Relaxed surfaces of SrAu2 (Imma)

Miller indices refer to the conventional cell with roughly a = 4.7 Å, b = 7.5 Å, c = 8.3 Å. A slab's termination, or an adsorbate's site, needn't be the most stable one. Unless it was free, the lattice is the bulk crystal's, which may come from another functional.

A (121) slab (20 Au and 10 Sr atoms), relaxed in r2SCAN+rVV10:
30
Lattice="6.0234 0 0 -2.2856 8.7163 0 0 0 27.8096" pbc="T T F"
Au 0.878 0.889 7.926
Au 2.987 5.157 8.328
Sr -0.148 6.689 8.304
Sr 3.749 2.063 8.446
Au 0.79 3.542 8.618
Au 2.848 7.811 8.974
Au -1.136 4.332 10.427
Au 1.069 8.536 10.915
Sr 0.401 1.375 11.051
Sr 1.863 5.369 11.26
Au -1.112 6.925 11.382
Au 3.435 2.426 11.805
Au 2.999 7.72 13.204
Au 1.553 3.172 13.691
Sr 4.589 4.764 13.804
Sr 2.287 0.024 14.006
Au 5.323 1.616 14.119
Au 1.59 5.784 14.606
Au 3.44 2.362 16.005
Au -0.322 6.58 16.427
Sr 2.727 8.135 16.55
Sr 0.451 3.413 16.759
Au 3.52 4.968 16.895
Au 1.988 0.456 17.382
Au 1.741 5.693 18.835
Au 0.062 1.246 19.192
Sr 3.127 2.725 19.364
Sr -1.286 6.816 19.505
Au 1.603 8.347 19.481
Au -0.026 3.899 19.884

A (011) slab (12 Au and 6 Sr atoms), relaxed in r2SCAN+rVV10:
18
Lattice="4.7391 0 0 2.3695 5.5377 0 0 0 29.6367" pbc="T T F"
Sr 4.739 3.116 7.735
Au 2.37 5.237 7.85
Au 2.37 0.893 8.445
Au 2.37 3.167 9.96
Sr 4.739 0.9 10.846
Au 4.739 4.153 10.962
Au 2.37 0.229 13.189
Sr 2.37 3.5 13.232
Au 4.739 1.277 14.15
Au 4.739 3.705 15.487
Sr 2.37 1.482 16.405
Au 2.37 4.753 16.447
Au 4.739 0.829 18.675
Sr 4.739 4.082 18.791
Au 2.37 1.815 19.677
Au 2.37 4.089 21.191
Au 4.739 5.283 21.787
Sr 4.739 1.866 21.901

A (112) slab (20 Au and 10 Sr atoms), relaxed in r2SCAN+rVV10:
30
Lattice="6.0234 0 0 -2.7161 8.3821 0 0 0 28.4683" pbc="T T F"
Au 4.984 2.63 7.936
Au 0.735 4.752 8.1
Sr 0.891 8.104 8.107
Au 0.644 0.449 8.793
Sr 3.718 5.524 9.027
Au 2.498 2.488 9.246
Au 0.656 5.945 10.585
Sr -0.432 2.851 10.911
Au 2.574 7.88 11.005
Au 2.59 3.787 11.71
Sr 2.288 0.446 11.858
Au -1.577 5.766 12.177
Au 5.274 0.799 13.437
Sr 1.434 6.125 13.714
Au 1.156 2.773 13.863
Au -1.586 7.078 14.605
Sr 4.159 3.725 14.754
Au 3.035 0.669 15.031
Au 1.147 4.085 16.291
Sr -0.003 1.022 16.61
Au 3.002 6.063 16.758
Au 3.019 1.971 17.463
Sr 0.002 7 17.558
Au -1.087 3.905 17.884
Au 3.095 7.362 19.222
Sr 1.875 4.326 19.442
Au 1.641 1.019 19.675
Sr 4.702 1.746 20.361
Au -1.165 5.098 20.369
Au 0.609 7.22 20.532

A (011) slab (12 Au and 6 Sr atoms), relaxed in r2SCAN+rVV10:
18
Lattice="4.7391 0 0 2.3695 5.5377 0 0 0 30.6253" pbc="T T F"
Au 2.37 3.005 7.953
Sr 4.739 0.896 8.537
Au 4.739 4.144 8.723
Au 2.37 0.278 10.893
Sr 2.37 3.549 11.012
Au 4.739 1.317 11.831
Au 4.739 3.706 13.239
Sr 2.37 1.482 14.129
Au 2.37 4.784 14.16
Au 4.739 0.754 16.465
Sr 4.739 4.056 16.496
Au 2.37 1.832 17.386
Au 2.37 4.22 18.794
Sr 4.739 1.989 19.613
Au 4.739 5.259 19.733
Au 2.37 1.393 21.903
Sr 2.37 4.641 22.089
Au 4.739 2.533 22.672

A (211) slab (20 Au and 10 Sr atoms), relaxed in r2SCAN+rVV10:
30
Lattice="6.0234 0 0 -1.0217 11.0282 0 0 0 25.3781" pbc="T T F"
Au 2.049 10.336 7.729
Sr 2.161 7.037 7.899
Au 3.596 4.066 8.285
Au 4.77 1.562 8.507
Au 5.289 6.315 8.853
Sr 4.959 9.522 9.03
Sr 1.851 1.672 9.782
Au 1.429 4.837 9.924
Au 1.936 9.353 10.297
Au 3.488 7.152 10.828
Au 4.938 0.734 11.137
Sr 4.577 3.947 11.171
Au 0.069 10.355 12.013
Sr 0.46 7.043 12.084
Au 1.596 3.871 12.499
Au 2.985 1.557 12.88
Sr 3.098 9.413 13.294
Au 3.49 6.101 13.365
Sr 0.004 1.481 14.207
Au -0.357 4.693 14.241
Au 0.071 9.304 14.55
Au 1.623 7.103 15.081
Au 3.151 0.59 15.454
Sr 2.73 3.756 15.597
Sr 4.623 6.934 16.349
Au 4.293 10.141 16.525
Au -0.19 3.866 16.871
Au 0.984 1.362 17.093
Sr 1.398 9.419 17.479
Au 1.51 6.12 17.649

A (231) slab (28 Au and 14 Sr atoms), relaxed in r2SCAN+rVV10 with the first 15 atoms held:
42
Lattice="6.0234 0 0 -2.7069 14.3239 0 0 0 26.8406" pbc="T T F"
Au 0.749 3.469 11.148
Au -1.577 9.629 11.439
Sr 0.015 6.646 11.452
Au 3.029 7.478 12.437
Sr 1.437 10.462 12.424
Au 0.703 13.638 12.728
Au -1.536 12.023 12.824
Sr 0.436 0.875 13.128
Au 4.868 3.859 13.115
Au 3.45 1.708 14.113
Sr 1.858 4.692 14.1
Au 1.124 7.868 14.404
Au -1.115 6.253 14.5
Sr 4.174 9.429 14.804
Au 2.582 12.413 14.791
Au 4.976 2.295 7.902
Au 2.74 0.801 7.995
Sr 1.77 3.83 8.1
Au 0.473 6.756 8.322
Au 4.738 4.778 8.997
Sr 3.341 7.81 9.034
Au 0.369 9.245 9.498
Au 2.587 10.863 9.543
Sr -0.496 12.448 9.701
Au 0.701 1.065 9.77
Sr 3.715 1.937 10.773
Au 2.562 13.308 10.769
Au 2.945 5.116 11.014
Au 1.164 10.252 15.818
Sr -0.378 13.291 15.761
Au 1.554 2.137 16.048
Au 5.407 0.43 16.234
Sr 4.516 3.578 16.487
Au 3.046 6.49 16.521
Sr 0.103 7.488 17.446
Au 1.344 4.527 17.478
Au 3.069 8.985 17.679
Au -0.769 10.661 17.757
Sr 2.378 12.087 18.157
Au 3.703 0.967 18.334
Au -0.698 13.165 18.891
Sr 0.725 1.698 18.996

A (134) slab (28 Au and 14 Sr atoms), relaxed in r2SCAN+rVV10:
42
Lattice="6.0234 0 0 1.0125 16.0088 0 0 0 26.5346" pbc="T T F"
Au 0.219 3.186 7.952
Au 4.373 1.262 8.246
Sr 3.11 4.429 8.268
Au 6.109 5.547 9.272
Au 2.157 7.315 9.364
Sr 4.13 14.683 9.421
Au 2.045 1.675 9.64
Sr 5.095 8.657 9.65
Au 1.167 15.63 9.807
Au 4.056 11.574 10.572
Sr 5.192 2.68 10.927
Au 2.14 9.592 10.886
Au 4.046 5.817 11.038
Sr 0.986 12.698 11.206
Au 2.24 3.778 11.442
Au 5.852 15.593 12.233
Sr 1.017 6.693 12.293
Au 5.941 9.91 12.48
Au 3.988 13.579 12.473
Sr 1.826 0.748 12.74
Au 4.044 7.931 12.803
Au 0.706 3.632 13.732
Sr 2.924 10.816 13.795
Au 4.833 1.654 14.054
Au 1.774 13.994 14.061
Sr 3.733 4.871 14.241
Au 5.934 11.98 14.302
Au 2.51 7.785 15.093
Sr 4.776 14.874 15.329
Au 0.704 5.747 15.497
Au 2.61 1.972 15.648
Sr 5.582 8.884 15.608
Au 1.707 15.998 15.962
Au 4.596 11.943 16.728
Sr 5.679 2.907 16.885
Au 2.705 9.889 16.894
Sr 1.632 12.89 17.113
Au 2.593 4.248 17.17
Au 4.664 6.017 17.263
Sr 1.641 7.135 18.266
Au 6.4 10.302 18.289
Au 4.531 8.377 18.582

A (114) slab (24 Au and 12 Sr atoms), relaxed in r2SCAN+rVV10:
36
Lattice="8.8112 0 0 -0.6921 8.9844 0 0 0 25.9651" pbc="T T F"
Au 5.463 1.038 7.912
Au 6.06 7.592 8.031
Sr 5.784 4.377 8.373
Au 0.327 3.328 8.803
Sr 0.181 6.599 8.802
Au 1.612 0.855 9.104
Au 2.822 4.812 9.513
Au 4.008 2.332 9.856
Sr 3.47 8.042 10.087
Sr 7.326 1.073 10.342
Au 6.446 6.802 10.682
Au 7.698 4.363 10.919
Au 0.379 8.388 11.427
Au 1.607 5.933 11.732
Sr 1.529 2.646 11.852
Sr 4.665 4.664 12.325
Au 4.684 1.426 12.368
Au 5.264 8.038 12.826
Au 7.261 2.825 13.139
Au 8.532 0.451 13.597
Sr 7.859 6.198 13.64
Sr 2.185 8.216 14.113
Au 2.106 4.929 14.233
Au 3.334 2.474 14.538
Au 4.826 6.5 15.046
Au 6.078 4.061 15.283
Sr 5.891 0.805 15.623
Sr 0.243 2.821 15.878
Au -0.294 8.53 16.109
Au 0.892 6.05 16.452
Au 2.793 1.023 16.861
Sr 3.532 4.264 17.163
Au 3.386 7.534 17.162
Sr 6.74 6.485 17.592
Au 6.465 3.27 17.934
Au 7.754 0.84 18.053

A (103) slab (20 Au and 10 Sr atoms), relaxed in r2SCAN+rVV10:
30
Lattice="7.4283 0 0 -3.7141 8.21 0 0 0 25.4516" pbc="T T F"
Sr 5.571 2.311 7.96
Au 0.416 4.736 7.987
Au 3.298 4.736 7.987
Au 0.404 7.543 7.976
Au 3.31 7.543 7.976
Sr 1.857 1.841 8.415
Sr -1.857 6.269 9.897
Au -0.277 0.688 10.398
Au 3.991 0.688 10.398
Au -0.24 3.453 10.388
Au 3.954 3.453 10.388
Sr 1.857 6.016 10.616
Sr 1.857 2.199 12.547
Au -3.341 7.519 12.669
Au -0.373 7.519 12.669
Au -0.373 4.795 12.783
Au 4.087 4.795 12.783
Sr 5.571 1.904 12.904
Sr 1.857 6.297 14.836
Au 0.24 0.65 15.063
Au 3.474 0.65 15.063
Au 0.277 3.416 15.054
Au 3.437 3.416 15.054
Sr -1.857 6.045 15.554
Sr 5.571 2.263 17.036
Sr 1.857 1.792 17.492
Au 0.404 4.77 17.476
Au 3.31 4.77 17.476
Au 0.416 7.578 17.465
Au 3.298 7.578 17.465

A (012) slab (24 Au and 12 Sr atoms), relaxed in r2SCAN+rVV10:
36
Lattice="4.7391 0 0 0 16.9765 0 0 0 26.7575" pbc="T T F"
Sr 0 16.587 7.917
Au 2.37 14.094 7.994
Au 2.37 1.581 8.556
Au 0 2.573 9.45
Au 2.37 11.613 9.377
Sr 2.37 4.844 9.495
Au 2.37 15.97 10.008
Sr 0 13.583 10.192
Au 0 6.772 10.308
Sr 0 9.937 11.156
Au 0 16.571 11.266
Au 2.37 7.627 11.366
Au 0 4.142 11.68
Sr 2.37 1.767 11.815
Au 2.37 12.114 12.126
Au 2.37 4.797 12.904
Sr 2.37 15.23 13.207
Au 0 12.796 13.319
Au 2.37 9.419 13.439
Sr 0 6.985 13.55
Au 0 0.441 13.853
Au 0 10.101 14.632
Sr 0 3.471 14.943
Au 2.37 1.096 15.077
Au 0 14.587 15.392
Au 2.37 5.644 15.492
Sr 2.37 12.277 15.602
Au 2.37 15.443 16.449
Sr 2.37 8.631 16.565
Au 0 6.244 16.75
Sr 0 0.394 17.262
Au 2.37 2.665 17.308
Au 0 10.602 17.38
Au 0 3.657 18.201
Sr 2.37 5.627 18.841
Au 0 8.121 18.763

A (100) slab (20 Au and 10 Sr atoms), relaxed in r2SCAN+rVV10:
30
Lattice="7.4283 0 0 0 8.215 0 0 0 24.8781" pbc="T T F"
Au 4.1 1.345 7.68
Au 7.043 1.345 7.68
Au 0.386 6.87 7.68
Au 3.328 6.87 7.68
Sr 1.857 3.741 7.913
Sr 5.571 4.474 7.913
Sr 1.857 0.277 10.01
Sr 5.571 7.938 10.01
Au 3.986 2.752 10.096
Au 7.156 2.752 10.096
Au 0.272 5.463 10.096
Au 3.442 5.463 10.096
Au 4.053 1.327 12.439
Au 7.089 1.327 12.439
Sr 1.857 3.811 12.439
Sr 5.571 4.404 12.439
Au 0.339 6.888 12.439
Au 3.375 6.888 12.439
Au 3.986 2.752 14.782
Au 7.156 2.752 14.782
Au 0.272 5.463 14.782
Au 3.442 5.463 14.782
Sr 1.857 0.277 14.868
Sr 5.571 7.938 14.868
Sr 1.857 3.741 16.965
Sr 5.571 4.474 16.965
Au 4.1 1.345 17.199
Au 7.043 1.345 17.199
Au 0.386 6.87 17.199
Au 3.328 6.87 17.199
